Relaxed structures from a DFT study of Al(CH3)2 adsorbed on Al/Co-terminated CoAl(110)

They can include metastable forms and reference structures, such as a clean host or a free molecule. Learned potentials proposed many of the starting structures, and made any amorphous part.

A slab (Al33C2Co32H6), relaxed in rev-vdW-DF2 with the first 32 atoms held:
73
Lattice="9.8332 0 0 -3.2777 9.2708 0 0 0 22.5" pbc="T T F"
Al 0 0 6
Co 2.458 0 6
Al 4.917 0 6
Co 7.375 0 6
Co -0.819 2.318 6
Al 1.639 2.318 6
Co 4.097 2.318 6
Al 6.555 2.318 6
Al -1.639 4.635 6
Co 0.819 4.635 6
Al 3.278 4.635 6
Co 5.736 4.635 6
Co -2.458 6.953 6
Al 0 6.953 6
Co 2.458 6.953 6
Al 4.917 6.953 6
Co 0.819 1.159 8.007
Al 3.278 1.159 8.007
Co 5.736 1.159 8.007
Al 8.194 1.159 8.007
Al 0 3.477 8.007
Co 2.458 3.477 8.007
Al 4.917 3.477 8.007
Co 7.375 3.477 8.007
Co -0.819 5.794 8.007
Al 1.639 5.794 8.007
Co 4.097 5.794 8.007
Al 6.555 5.794 8.007
Al -1.639 8.112 8.007
Co 0.819 8.112 8.007
Al 3.278 8.112 8.007
Co 5.736 8.112 8.007
Al 4.929 0.018 10.047
Co 7.369 0.006 9.996
Al 1.629 2.324 10.004
Co 4.105 2.315 9.996
Al 6.549 2.309 10.028
Co 8.994 2.324 9.999
Co 0.808 4.643 10.003
Al 3.264 4.648 10.01
Co 5.748 4.619 9.999
Co -2.448 6.944 10.003
Al 4.926 6.946 10.004
Al -0.002 6.95 10.019
Co 2.45 6.967 9.999
Al -3.262 9.262 10.01
Co -0.803 9.268 9.998
Al 8.189 4.628 10.053
Co 0.822 1.174 11.925
Co 2.419 3.494 11.932
Co 4.112 5.801 11.925
Co 5.766 8.08 11.933
Co -0.803 5.816 11.963
Co 0.835 8.133 11.982
Al 8.266 1.085 12.06
Al 3.243 1.2 12.063
Co 7.31 3.381 12.052
Al -0.02 3.474 12.12
Al 4.825 3.517 12.06
Al 6.56 5.774 12.119
Al 3.329 8.092 12.064
Co 5.792 1.236 12.157
Al 1.659 5.821 12.163
Al -1.62 8.14 12.163
C 6.535 2.326 13.782
H 7.234 3.287 13.751
Al 1.522 9.106 13.931
H 7.148 1.679 14.435
H 5.72 2.711 14.42
C 1.606 9.228 15.883
H 4.477 0.918 16.235
H 2.646 9.154 16.238
H 1.028 8.421 16.356

A slab (Al33C2Co32H6), relaxed in rev-vdW-DF2 with the first 32 atoms held:
73
Lattice="9.8332 0 0 -3.2777 9.2708 0 0 0 22.5" pbc="T T F"
Al 0 0 6
Co 2.458 0 6
Al 4.917 0 6
Co 7.375 0 6
Co -0.819 2.318 6
Al 1.639 2.318 6
Co 4.097 2.318 6
Al 6.555 2.318 6
Al -1.639 4.635 6
Co 0.819 4.635 6
Al 3.278 4.635 6
Co 5.736 4.635 6
Co -2.458 6.953 6
Al 0 6.953 6
Co 2.458 6.953 6
Al 4.917 6.953 6
Co 0.819 1.159 8.007
Al 3.278 1.159 8.007
Co 5.736 1.159 8.007
Al 8.194 1.159 8.007
Al 0 3.477 8.007
Co 2.458 3.477 8.007
Al 4.917 3.477 8.007
Co 7.375 3.477 8.007
Co -0.819 5.794 8.007
Al 1.639 5.794 8.007
Co 4.097 5.794 8.007
Al 6.555 5.794 8.007
Al -1.639 8.112 8.007
Co 0.819 8.112 8.007
Al 3.278 8.112 8.007
Co 5.736 8.112 8.007
Co 2.446 0.017 9.999
Co -0.8 2.312 9.999
Al 1.645 2.326 10.028
Co 4.09 2.321 9.996
Al 6.566 2.311 10.004
Co 0.825 4.63 9.996
Al 3.265 4.618 10.047
Co 5.72 4.639 9.998
Al 8.178 4.644 10.01
Co 2.467 6.939 9.998
Al -0.01 6.961 10.004
Al 4.918 6.956 10.019
Co 7.364 6.962 10.003
Al 1.652 9.259 10.01
Co 4.109 9.264 10.003
Al 0.005 0.008 10.053
Co 5.775 1.142 11.932
Co 7.373 3.461 11.925
Co -0.849 5.826 11.932
Co 0.805 8.105 11.925
Co 4.082 5.774 11.982
Co 5.72 8.09 11.963
Al 3.37 1.117 12.06
Al 8.214 1.161 12.12
Co 0.886 1.254 12.052
Al 4.952 3.435 12.063
Al -0.071 3.55 12.06
Al 1.588 5.814 12.064
Al -1.643 8.132 12.12
Co 2.403 3.399 12.157
Al 6.536 5.766 12.163
Al 3.258 8.085 12.163
H 0.956 1.351 13.751
C 1.646 2.319 13.782
Al 3.395 4.8 13.931
H 2.46 1.942 14.427
H 1.024 2.963 14.429
C 3.316 4.682 15.883
H 3.736 3.726 16.236
H 2.276 4.744 16.241
H 3.886 5.497 16.353

A slab (Al33C2Co32H6), relaxed in rev-vdW-DF2 with the first 32 atoms held:
73
Lattice="9.8332 0 0 -3.2777 9.2708 0 0 0 22.5" pbc="T T F"
Al 0 0 6
Co 2.458 0 6
Al 4.917 0 6
Co 7.375 0 6
Co -0.819 2.318 6
Al 1.639 2.318 6
Co 4.097 2.318 6
Al 6.555 2.318 6
Al -1.639 4.635 6
Co 0.819 4.635 6
Al 3.278 4.635 6
Co 5.736 4.635 6
Co -2.458 6.953 6
Al 0 6.953 6
Co 2.458 6.953 6
Al 4.917 6.953 6
Co 0.819 1.159 8.007
Al 3.278 1.159 8.007
Co 5.736 1.159 8.007
Al 8.194 1.159 8.007
Al 0 3.477 8.007
Co 2.458 3.477 8.007
Al 4.917 3.477 8.007
Co 7.375 3.477 8.007
Co -0.819 5.794 8.007
Al 1.639 5.794 8.007
Co 4.097 5.794 8.007
Al 6.555 5.794 8.007
Al -1.639 8.112 8.007
Co 0.819 8.112 8.007
Al 3.278 8.112 8.007
Co 5.736 8.112 8.007
Al 0 0 10.029
Co 2.456 0.006 10.001
Al 4.917 0 10.012
Co -0.813 2.318 10.001
Al 1.641 2.321 10.022
Co 4.099 2.318 9.996
Al 6.562 2.313 10.014
Al -1.639 4.635 10.011
Co 0.819 4.637 9.996
Al 3.278 4.636 10.026
Co 5.737 4.633 9.996
Al 4.914 6.95 10.022
Al -0.007 6.958 10.014
Co 2.456 6.953 9.996
Co 7.368 6.953 10.001
Co 4.099 9.264 10.001
Co 5.741 1.143 11.93
Co 7.391 3.477 11.93
Co -0.836 5.794 11.93
Co 0.815 8.127 11.93
Co 0.831 1.175 11.95
Co 2.469 3.491 11.974
Co 4.087 5.779 11.974
Co 5.724 8.095 11.95
Al 8.199 1.156 12.134
Al 4.939 3.461 12.109
Al 1.616 5.81 12.109
Al -1.643 8.115 12.134
Al 3.283 1.18 12.166
Al 0.018 3.488 12.166
Al 6.537 5.782 12.166
Al 3.273 8.091 12.166
Al 3.273 4.63 14.133
H 5.404 3.112 14.785
H 1.144 6.155 14.78
C 4.601 3.686 15.275
C 1.946 5.581 15.272
H 4.051 2.986 15.928
H 5.086 4.436 15.926
H 1.46 4.835 15.924
H 2.498 6.282 15.923

A slab (Al33C2Co32H6), relaxed in rev-vdW-DF2 with the first 32 atoms held:
73
Lattice="9.8332 0 0 -3.2777 9.2708 0 0 0 22.5" pbc="T T F"
Al 0 0 6
Co 2.458 0 6
Al 4.917 0 6
Co 7.375 0 6
Co -0.819 2.318 6
Al 1.639 2.318 6
Co 4.097 2.318 6
Al 6.555 2.318 6
Al -1.639 4.635 6
Co 0.819 4.635 6
Al 3.278 4.635 6
Co 5.736 4.635 6
Co -2.458 6.953 6
Al 0 6.953 6
Co 2.458 6.953 6
Al 4.917 6.953 6
Co 0.819 1.159 8.007
Al 3.278 1.159 8.007
Co 5.736 1.159 8.007
Al 8.194 1.159 8.007
Al 0 3.477 8.007
Co 2.458 3.477 8.007
Al 4.917 3.477 8.007
Co 7.375 3.477 8.007
Co -0.819 5.794 8.007
Al 1.639 5.794 8.007
Co 4.097 5.794 8.007
Al 6.555 5.794 8.007
Al -1.639 8.112 8.007
Co 0.819 8.112 8.007
Al 3.278 8.112 8.007
Co 5.736 8.112 8.007
Co 2.465 0 10.001
Al 4.919 0.004 10.023
Co 7.377 0 9.996
Co -0.819 2.316 9.996
Al 1.639 2.318 10.011
Co 4.096 2.32 9.996
Al 6.555 2.318 10.026
Co 0.812 4.635 10.001
Al 3.271 4.64 10.014
Co 5.734 4.636 9.996
Al 8.192 4.632 10.022
Co -2.456 6.947 10.001
Al 0 6.953 10.029
Co 2.456 6.96 10.001
Al 4.917 6.953 10.011
Al -3.271 9.266 10.014
Co 0.836 1.16 11.93
Co 2.441 3.476 11.93
Co 4.092 5.811 11.93
Co 5.741 8.096 11.93
Co 5.747 1.175 11.975
Co 7.364 3.461 11.974
Co -0.831 5.777 11.95
Co 0.831 8.129 11.95
Al 8.218 1.143 12.109
Al 4.893 3.493 12.109
Al 1.634 5.797 12.135
Al -1.634 8.109 12.134
Al 3.296 1.171 12.166
Al -0.019 3.465 12.166
Al 6.55 5.773 12.166
Al 3.283 8.134 12.166
Al 6.559 2.324 14.133
H 8.701 0.821 14.788
H 4.415 3.825 14.786
C 7.893 1.387 15.277
C 5.224 3.26 15.276
H 7.346 0.682 15.928
H 8.369 2.14 15.928
H 4.748 2.507 15.928
H 5.769 3.967 15.926

A slab (Al33C2Co32H6), relaxed in rev-vdW-DF2 with the first 32 atoms held:
73
Lattice="9.8332 0 0 -3.2777 9.2708 0 0 0 22.5" pbc="T T F"
Al 0 0 6
Co 2.458 0 6
Al 4.917 0 6
Co 7.375 0 6
Co -0.819 2.318 6
Al 1.639 2.318 6
Co 4.097 2.318 6
Al 6.555 2.318 6
Al -1.639 4.635 6
Co 0.819 4.635 6
Al 3.278 4.635 6
Co 5.736 4.635 6
Co -2.458 6.953 6
Al 0 6.953 6
Co 2.458 6.953 6
Al 4.917 6.953 6
Co 0.819 1.159 8.007
Al 3.278 1.159 8.007
Co 5.736 1.159 8.007
Al 8.194 1.159 8.007
Al 0 3.477 8.007
Co 2.458 3.477 8.007
Al 4.917 3.477 8.007
Co 7.375 3.477 8.007
Co -0.819 5.794 8.007
Al 1.639 5.794 8.007
Co 4.097 5.794 8.007
Al 6.555 5.794 8.007
Al -1.639 8.112 8.007
Co 0.819 8.112 8.007
Al 3.278 8.112 8.007
Co 5.736 8.112 8.007
Co 2.442 0.003 9.998
Al 4.901 0.009 10.01
Co -0.811 2.304 9.999
Al 1.641 2.321 10.019
Co 4.087 2.327 10.003
Al 6.546 2.325 10.004
Al -1.625 4.623 10.01
Co 0.831 4.628 10.003
Co 5.724 4.652 9.999
Al 0.01 6.947 10.004
Co 2.478 6.947 10
Al 4.922 6.962 10.028
Co 7.367 6.956 9.996
Co 4.103 9.265 9.997
Al 6.543 9.253 10.047
Al 3.283 4.643 10.053
Co 5.706 1.191 11.933
Co 7.36 3.471 11.925
Co -0.781 5.778 11.932
Co 0.816 8.097 11.925
Co 0.804 1.139 11.982
Co 2.442 3.455 11.963
Al 8.143 1.179 12.065
Al 4.912 3.498 12.119
Al 1.658 5.797 12.121
Al 6.647 5.754 12.06
Co 4.161 5.891 12.052
Al -1.604 8.071 12.063
Al 3.206 8.186 12.06
Al 3.258 1.131 12.163
Al -0.021 3.45 12.163
Co 5.68 8.035 12.157
H 4.24 5.983 13.75
C 4.945 6.94 13.781
Al 0.117 0.165 13.931
H 5.76 6.548 14.417
H 4.337 7.587 14.438
C 0.037 0.044 15.883
H 8.83 0.113 16.24
H -2.827 8.357 16.236
H 0.611 0.855 16.354
